Relaxed surfaces of Lu3YLa2MoSb2 (Amm2)

Miller indices refer to the conventional cell with roughly a = 4.4 Å, b = 14.2 Å, c = 8.2 Å. A slab's termination, or an adsorbate's site, needn't be the most stable one. Unless it was free, the lattice is the bulk crystal's, which may come from another functional.

A (010) slab with La2 beyond the crystal's formula (6 La, 6 Lu, 2 Mo, 4 Sb and 2 Y atoms, net moment 0.2 μB), relaxed in r2SCAN:
20
Lattice="4.4314 0 0 0 8.2636 0 0 0 31.0638" pbc="T T F"
La 2.216 1.713 8.127
La 2.216 5.821 9.231
Sb 0 0.035 9.778
Lu 0 3.179 10.371
Mo 2.216 4.058 11.968
Lu 0 6.012 11.985
Y 2.216 0.851 12.052
Lu 0 3.18 13.63
Sb 0 0.024 14.282
La 2.216 5.818 14.842
La 2.216 1.686 16.224
Sb 0 4.156 16.785
Lu 0 7.313 17.436
Y 2.216 4.983 19.014
Lu 0 1.881 19.082
Mo 2.216 8.189 19.099
Lu 0 7.313 20.695
Sb 0 4.168 21.291
La 2.216 1.69 21.834
La 2.216 5.848 22.938

A (010) slab with La2 beyond the crystal's formula (10 La, 12 Lu, 4 Mo, 8 Sb and 4 Y atoms, net moment 1.9 μB), relaxed in r2SCAN:
38
Lattice="4.4314 0 0 0 16.5271 0 0 0 31.0638" pbc="T T F"
La 2.216 5.867 8.141
La 2.216 1.741 9.237
La 2.216 10.069 9.259
Sb 0 4.194 9.799
Sb 0 12.396 9.894
Lu 0 15.476 10.302
Lu 0 7.323 10.401
Mo 2.216 16.485 11.948
Lu 0 1.868 11.951
Mo 2.216 8.206 12.005
Lu 0 10.148 12.036
Y 2.216 13.228 12.012
Y 2.216 4.988 12.058
Lu 0 15.561 13.586
Lu 0 7.308 13.651
Sb 0 4.132 14.271
Sb 0 12.425 14.31
La 2.216 1.666 14.818
La 2.216 9.96 14.875
La 2.216 5.809 16.205
La 2.216 14.081 16.23
Sb 0 0.011 16.762
Sb 0 8.282 16.784
Lu 0 3.17 17.418
Lu 0 11.431 17.474
Y 2.216 0.855 18.989
Lu 0 6.006 19.043
Mo 2.216 4.068 19.069
Y 2.216 9.093 19.065
Mo 2.216 12.365 19.105
Lu 0 14.269 19.098
Lu 0 3.18 20.676
Lu 0 11.352 20.753
Sb 0 0.062 21.235
Sb 0 8.27 21.183
La 2.216 5.942 21.813
La 2.216 14.143 21.812
La 2.216 1.689 22.967

A (010) slab (4 La, 6 Lu, 2 Mo, 4 Sb and 2 Y atoms), relaxed in r2SCAN:
18
Lattice="4.4314 0 0 0 8.2636 0 0 0 28.3199" pbc="T T F"
La 2.216 5.985 7.902
Sb 0 0.038 8.526
Lu 0 3.111 8.968
Mo 2.216 4.1 10.639
Lu 0 6 10.625
Y 2.216 0.841 10.652
Lu 0 3.154 12.247
Sb 0 0.002 12.921
La 2.216 5.804 13.477
La 2.216 1.672 14.842
Sb 0 4.133 15.398
Lu 0 7.285 16.072
Lu 0 1.867 17.695
Y 2.216 4.972 17.668
Mo 2.216 8.232 17.68
Lu 0 7.242 19.351
Sb 0 4.17 19.794
La 2.216 1.852 20.419

A (010) slab with Lu3MoSb2Y3 beyond the crystal's formula (2 La, 6 Lu, 2 Mo, 4 Sb and 4 Y atoms), relaxed in r2SCAN:
18
Lattice="4.4314 0 0 0 8.2636 0 0 0 28.3199" pbc="T T F"
Y 2.216 6.047 8.16
Sb 0 8.26 8.497
Lu 0 3.13 8.936
Y 2.216 0.831 10.642
Mo 2.216 4.105 10.615
Lu 0 5.997 10.659
Lu 0 3.144 12.227
Sb 0 0.001 12.92
La 2.216 5.794 13.476
La 2.216 1.662 14.842
Sb 0 4.132 15.397
Lu 0 7.276 16.09
Lu 0 1.865 17.659
Y 2.216 4.963 17.676
Mo 2.216 8.237 17.702
Lu 0 7.261 19.381
Sb 0 4.128 19.82
Y 2.216 1.915 20.157

A (010) slab with Lu3MoSb2Y3 beyond the crystal's formula (6 La, 12 Lu, 4 Mo, 8 Sb and 6 Y atoms), relaxed in r2SCAN:
36
Lattice="8.2636 0 0 0 8.8629 0 0 0 28.3199" pbc="T T F"
La 6.003 2.216 7.879
Y 6.031 6.647 8.175
Sb 0.017 4.458 8.512
Sb 0.017 8.836 8.512
Lu 3.122 4.476 8.954
Lu 3.122 8.818 8.954
Lu 5.998 0.045 10.64
Y 0.842 2.216 10.623
Mo 4.082 2.216 10.61
Lu 5.998 4.386 10.64
Y 0.829 6.647 10.671
Mo 4.12 6.647 10.655
Lu 3.149 0.016 12.24
Lu 3.149 4.415 12.24
Sb -0.001 0.003 12.92
Sb -0.001 4.428 12.92
La 5.797 2.216 13.488
La 5.797 6.647 13.469
La 1.665 2.216 14.831
La 1.665 6.647 14.851
Sb 4.131 0.003 15.399
Sb 4.131 4.428 15.399
Lu 7.281 0.016 16.079
Lu 7.281 4.415 16.079
Y 4.96 6.647 17.648
Lu 1.867 0.046 17.679
Y 4.974 2.216 17.696
Mo 8.214 2.216 17.709
Lu 1.867 4.386 17.679
Mo 8.253 6.647 17.664
Lu 7.254 4.476 19.365
Lu 7.254 8.818 19.365
Sb 4.149 4.458 19.807
Sb 4.149 8.837 19.807
Y 1.9 6.647 20.144
La 1.871 2.216 20.44

A (010) slab with Lu5MoSb2Y beyond the crystal's formula (6 La, 14 Lu, 4 Mo, 8 Sb and 4 Y atoms), relaxed in r2SCAN:
36
Lattice="8.2636 0 0 0 8.8629 0 0 0 28.3199" pbc="T T F"
La 6.031 2.216 7.869
Lu 6.018 6.647 8.317
Sb 0.005 4.477 8.505
Sb 0.005 8.818 8.505
Lu 3.122 4.491 8.952
Lu 3.122 8.803 8.952
Lu 5.999 0.071 10.644
Y 0.843 2.216 10.615
Mo 4.074 2.216 10.584
Lu 5.999 4.361 10.644
Y 0.823 6.647 10.681
Mo 4.134 6.647 10.654
Lu 3.15 0.026 12.234
Lu 3.15 4.405 12.234
Sb 0.003 0.003 12.922
Sb 0.003 4.429 12.922
La 5.798 2.216 13.491
La 5.796 6.647 13.458
La 1.666 2.216 14.828
La 1.665 6.647 14.861
Sb 4.134 0.003 15.397
Sb 4.134 4.428 15.397
Lu 7.282 0.026 16.084
Lu 7.282 4.406 16.084
Y 4.954 6.647 17.638
Lu 1.867 0.071 17.674
Y 4.974 2.216 17.703
Mo 8.206 2.216 17.735
Lu 1.867 4.361 17.674
Mo 0.002 6.647 17.665
Lu 7.253 4.491 19.366
Lu 7.253 8.804 19.366
Sb 4.137 4.476 19.813
Sb 4.137 8.818 19.813
Lu 1.886 6.647 20.002
La 1.9 2.216 20.45

A (010) slab with Lu5MoSb2Y beyond the crystal's formula (2 La, 8 Lu, 2 Mo, 4 Sb and 2 Y atoms), relaxed in r2SCAN:
18
Lattice="4.4314 0 0 0 8.2636 0 0 0 28.3199" pbc="T T F"
Lu 2.216 6.054 8.293
Sb 0 8.229 8.485
Lu 0 3.127 8.923
Y 2.216 0.828 10.638
Mo 2.216 4.111 10.585
Lu 0 6.003 10.677
Lu 0 3.149 12.216
Sb 0 0.01 12.924
La 2.216 5.795 13.47
La 2.216 1.664 14.847
Sb 0 4.143 15.393
Lu 0 7.281 16.101
Lu 0 1.873 17.639
Y 2.216 4.96 17.679
Mo 2.216 8.245 17.731
Lu 0 7.259 19.393
Sb 0 4.098 19.832
Lu 2.216 1.923 20.024

A (010) slab with La4Lu3MoY beyond the crystal's formula (14 La, 18 Lu, 6 Mo, 10 Sb and 6 Y atoms, net moment 0.6 μB), relaxed in r2SCAN:
54
Lattice="4.4314 0 0 0 16.5271 0 0 0 38.0897" pbc="T T F"
La 2.216 10.025 8.133
La 2.216 5.87 9.256
La 2.216 14.095 9.327
Sb 0 8.348 9.814
Lu 0 3.072 10.329
Lu 0 11.536 10.358
Mo 2.216 4.037 11.932
Lu 0 5.976 11.956
Mo 2.216 12.377 12.001
Lu 0 14.338 11.973
Y 2.216 0.832 12.102
Y 2.216 9.142 12.058
Lu 0 3.146 13.591
Lu 0 11.485 13.627
Sb 0 0.026 14.306
Sb 0 8.285 14.261
La 2.216 5.806 14.816
La 2.216 14.094 14.888
La 2.216 1.693 16.238
La 2.216 9.938 16.225
Sb 0 4.16 16.772
Sb 0 12.409 16.793
Lu 0 7.291 17.408
Lu 0 15.551 17.42
Lu 0 1.868 19.045
Y 2.216 4.989 19.045
Mo 2.216 8.179 19.045
Lu 0 10.122 19.045
Y 2.216 13.245 19.045
Mo 2.216 16.447 19.045
Lu 0 7.291 20.681
Lu 0 15.551 20.669
Sb 0 4.16 21.318
Sb 0 12.409 21.297
La 2.216 1.693 21.851
La 2.216 9.938 21.865
La 2.216 14.094 23.202
La 2.216 5.806 23.273
Sb 0 0.026 23.784
Sb 0 8.285 23.829
Lu 0 3.146 24.499
Lu 0 11.485 24.463
Y 2.216 0.832 25.988
Y 2.216 9.142 26.032
Lu 0 5.976 26.133
Mo 2.216 12.377 26.089
Lu 0 14.338 26.117
Mo 2.216 4.037 26.158
Lu 0 11.536 27.732
Lu 0 3.072 27.76
Sb 0 8.348 28.276
La 2.216 5.87 28.834
La 2.216 14.095 28.763
La 2.216 10.025 29.957

A (010) slab with La2Lu3MoY beyond the crystal's formula (12 La, 18 Lu, 6 Mo, 10 Sb and 6 Y atoms, net moment 1.2 μB), relaxed in r2SCAN:
52
Lattice="4.4314 0 0 0 16.5271 0 0 0 35.3458" pbc="T T F"
La 2.216 5.979 7.887
La 2.216 14.29 8.086
Sb 0 8.312 8.524
Lu 0 11.452 8.926
Lu 0 3.097 8.971
Mo 2.216 4.053 10.598
Lu 0 5.981 10.612
Y 2.216 9.13 10.628
Mo 2.216 12.398 10.635
Lu 0 14.326 10.636
Y 2.216 0.841 10.731
Lu 0 3.134 12.238
Lu 0 11.452 12.229
Sb 0 0.02 12.942
Sb 0 8.277 12.898
La 2.216 5.8 13.458
La 2.216 14.078 13.494
La 2.216 9.945 14.838
La 2.216 1.683 14.869
Sb 0 4.153 15.414
Sb 0 12.406 15.415
Lu 0 7.295 16.038
Lu 0 15.543 16.047
Lu 0 1.854 17.673
Y 2.216 4.988 17.673
Mo 2.216 8.185 17.673
Lu 0 10.127 17.673
Y 2.216 13.232 17.673
Mo 2.216 16.429 17.673
Lu 0 7.295 19.307
Lu 0 15.543 19.299
Sb 0 4.153 19.932
Sb 0 12.406 19.931
La 2.216 1.683 20.477
La 2.216 9.945 20.508
La 2.216 5.8 21.888
La 2.216 14.078 21.852
Sb 0 0.02 22.404
Sb 0 8.277 22.448
Lu 0 3.134 23.108
Lu 0 11.452 23.117
Y 2.216 0.841 24.614
Mo 2.216 4.053 24.748
Lu 0 5.981 24.734
Y 2.216 9.13 24.718
Mo 2.216 12.398 24.711
Lu 0 14.326 24.71
Lu 0 3.097 26.375
Lu 0 11.452 26.42
Sb 0 8.312 26.822
La 2.216 14.29 27.26
La 2.216 5.979 27.459

A (010) slab with La2Y2 beyond the crystal's formula (10 La, 12 Lu, 4 Mo, 8 Sb and 6 Y atoms), relaxed in r2SCAN:
40
Lattice="8.2636 0 0 0 8.8629 0 0 0 31.0638" pbc="T T F"
La 1.75 2.216 8.103
Y 1.713 6.647 8.338
La 5.818 2.216 9.241
La 5.741 6.647 9.196
Sb 0.032 4.446 9.739
Sb 0.032 8.849 9.739
Lu 3.185 0.005 10.39
Lu 3.185 4.427 10.39
Y 0.849 2.216 12.029
Mo 4.065 2.216 11.986
Lu 6.016 4.446 11.978
Mo 4.059 6.647 11.994
Lu 6.016 8.848 11.978
Y 0.855 6.647 12.053
Lu 3.184 0.003 13.643
Lu 3.184 4.429 13.643
Sb 0.029 0.004 14.272
Sb 0.029 4.427 14.272
La 5.824 2.216 14.84
La 5.825 6.647 14.853
La 1.692 2.216 16.225
La 1.693 6.647 16.213
Sb 4.161 0.004 16.793
Sb 4.161 4.427 16.793
Lu 7.316 0.003 17.423
Lu 7.316 4.428 17.423
Y 4.98 2.216 19.037
Y 4.986 6.647 19.013
Mo 8.197 2.216 19.08
Lu 1.884 4.446 19.088
Mo 8.191 6.647 19.071
Lu 1.884 8.848 19.088
Lu 7.317 0.003 20.676
Lu 7.317 4.428 20.676
Sb 4.164 4.446 21.327
Sb 4.164 8.849 21.327
La 1.686 2.216 21.824
La 1.609 6.647 21.87
Y 5.844 6.647 22.73
La 5.883 2.216 22.962

A (010) slab with La2Sb2 beyond the crystal's formula (10 La, 12 Lu, 4 Mo, 10 Sb and 4 Y atoms, net moment 0.1 μB), relaxed in r2SCAN:
40
Lattice="4.4314 0 0 0 16.5271 0 0 0 32.2228" pbc="T T F"
Sb 0 16.397 8.081
La 2.216 14.207 8.531
La 2.216 1.781 9.662
La 2.216 9.963 9.821
Sb 0 12.467 10.316
Sb 0 4.129 10.485
Lu 0 7.193 10.89
Lu 0 15.578 11.031
Mo 2.216 8.224 12.54
Lu 0 10.131 12.507
Lu 0 1.908 12.627
Y 2.216 4.944 12.593
Y 2.216 13.271 12.607
Mo 2.216 16.496 12.655
Lu 0 7.298 14.175
Lu 0 15.578 14.276
Sb 0 12.393 14.808
Sb 0 4.174 14.909
La 2.216 9.933 15.388
La 2.216 1.712 15.478
La 2.216 5.829 16.824
La 2.216 14.085 16.762
Sb 0 0.033 17.377
Sb 0 8.28 17.358
Lu 0 11.452 17.933
Lu 0 3.173 18.069
Y 2.216 9.148 19.588
Mo 2.216 12.36 19.564
Lu 0 14.299 19.607
Y 2.216 0.817 19.664
Mo 2.216 4.111 19.692
Lu 0 6.017 19.711
Lu 0 11.445 21.183
Lu 0 3.078 21.35
Sb 0 -0.001 21.762
Sb 0 8.345 21.887
La 2.216 5.848 22.397
La 2.216 14.176 22.578
La 2.216 10.072 23.68
Sb 0 12.256 24.142

A (010) slab with La4Sb2 beyond the crystal's formula (12 La, 12 Lu, 4 Mo, 10 Sb and 4 Y atoms), relaxed in r2SCAN:
42
Lattice="4.4314 0 0 0 16.5271 0 0 0 32.2228" pbc="T T F"
Sb 0 16.339 8.021
La 2.216 14.152 8.505
La 2.216 5.852 8.71
La 2.216 1.677 9.624
La 2.216 9.913 9.807
Sb 0 12.44 10.304
Sb 0 4.163 10.364
Lu 0 7.305 10.964
Lu 0 15.564 10.998
Lu 0 10.158 12.545
Lu 0 1.901 12.578
Y 2.216 4.985 12.631
Mo 2.216 8.203 12.564
Y 2.216 13.279 12.599
Mo 2.216 16.495 12.596
Lu 0 7.326 14.222
Lu 0 15.597 14.241
Sb 0 12.434 14.828
Sb 0 4.182 14.871
La 2.216 1.714 15.431
La 2.216 9.967 15.418
La 2.216 5.839 16.816
La 2.216 14.101 16.788
Sb 0 0.047 17.374
Sb 0 8.304 17.379
Lu 0 3.191 18.021
Lu 0 11.467 17.973
Y 2.216 0.849 19.607
Y 2.216 9.146 19.616
Mo 2.216 12.36 19.619
Lu 0 14.294 19.647
Mo 2.216 4.064 19.679
Lu 0 6.021 19.684
Lu 0 11.431 21.219
Lu 0 3.174 21.277
Sb 0 0.028 21.872
Sb 0 8.308 21.911
La 2.216 5.783 22.423
La 2.216 14.069 22.599
La 2.216 1.718 23.526
La 2.216 10.017 23.711
Sb 0 12.202 24.198

A (010) slab with Y2 beyond the crystal's formula (4 La, 6 Lu, 2 Mo, 4 Sb and 4 Y atoms), relaxed in r2SCAN:
20
Lattice="4.4314 0 0 0 8.2636 0 0 0 31.0638" pbc="T T F"
Y 2.216 1.755 8.42
La 2.216 5.792 9.218
Sb 0 0.035 9.71
Lu 0 3.213 10.391
Mo 2.216 4.035 11.955
Lu 0 6.012 11.973
Y 2.216 0.842 12.061
Lu 0 3.181 13.634
Sb 0 0.023 14.276
La 2.216 5.812 14.835
La 2.216 1.679 16.228
Sb 0 4.155 16.789
Lu 0 7.311 17.43
Y 2.216 4.975 19.007
Lu 0 1.879 19.089
Mo 2.216 8.166 19.108
Lu 0 7.346 20.673
Sb 0 4.168 21.358
La 2.216 1.66 21.845
Y 2.216 5.889 22.647

A (010) slab with La2Sb2 beyond the crystal's formula (6 La, 6 Lu, 2 Mo, 6 Sb and 2 Y atoms), relaxed in r2SCAN:
22
Lattice="4.4314 0 0 0 8.2636 0 0 0 32.2228" pbc="T T F"
Sb 0 3.936 8.028
La 2.216 1.754 8.486
La 2.216 5.783 9.646
Sb 0 0.05 10.308
Lu 0 3.166 11.006
Y 2.216 0.879 12.603
Mo 2.216 4.107 12.598
Lu 0 6.043 12.568
Lu 0 3.216 14.249
Sb 0 0.062 14.84
La 2.216 5.858 15.427
La 2.216 1.726 16.8
Sb 0 4.193 17.387
Lu 0 7.347 17.978
Y 2.216 5.011 19.624
Mo 2.216 8.239 19.629
Lu 0 1.911 19.659
Lu 0 7.298 21.221
Sb 0 4.182 21.919
La 2.216 1.651 22.58
La 2.216 5.886 23.74
Sb 0 8.069 24.198

A (010) slab with La2Sb4Y2 beyond the crystal's formula (10 La, 12 Lu, 4 Mo, 12 Sb and 6 Y atoms, net moment 0.6 μB), relaxed in r2SCAN:
44
Lattice="8.2636 0 0 0 8.8629 0 0 0 32.2228" pbc="T T F"
Sb 3.862 4.467 8.035
Sb 3.862 8.827 8.035
La 1.713 2.216 8.446
Y 1.882 6.647 8.81
La 5.745 2.216 9.633
La 5.774 6.647 9.613
Sb 0.05 4.447 10.281
Sb 0.05 8.847 10.281
Lu 3.171 0.046 11.022
Lu 3.171 4.385 11.022
Y 0.878 2.216 12.6
Mo 4.133 2.216 12.617
Lu 6.052 4.446 12.563
Y 0.892 6.647 12.6
Mo 4.095 6.647 12.567
Lu 6.052 8.849 12.563
Lu 3.227 4.442 14.254
Lu 3.227 8.852 14.254
Sb 0.072 4.434 14.836
Sb 0.072 8.861 14.836
La 5.868 2.216 15.427
La 5.865 6.647 15.423
La 1.737 2.216 16.799
La 1.733 6.647 16.804
Sb 4.204 4.434 17.391
Sb 4.204 8.861 17.391
Lu 7.36 4.442 17.973
Lu 7.36 8.852 17.973
Mo 0.001 2.216 19.609
Y 5.01 2.216 19.626
Y 5.024 6.647 19.627
Lu 1.92 4.446 19.663
Mo 8.226 6.647 19.659
Lu 1.92 8.849 19.663
Lu 7.303 0.046 21.204
Lu 7.303 4.385 21.204
Sb 4.182 4.447 21.946
Sb 4.182 8.847 21.946
La 1.613 2.216 22.594
La 1.642 6.647 22.613
Y 6.014 6.647 23.417
La 5.844 2.216 23.78
Sb 7.993 4.467 24.191
Sb 7.993 8.827 24.191
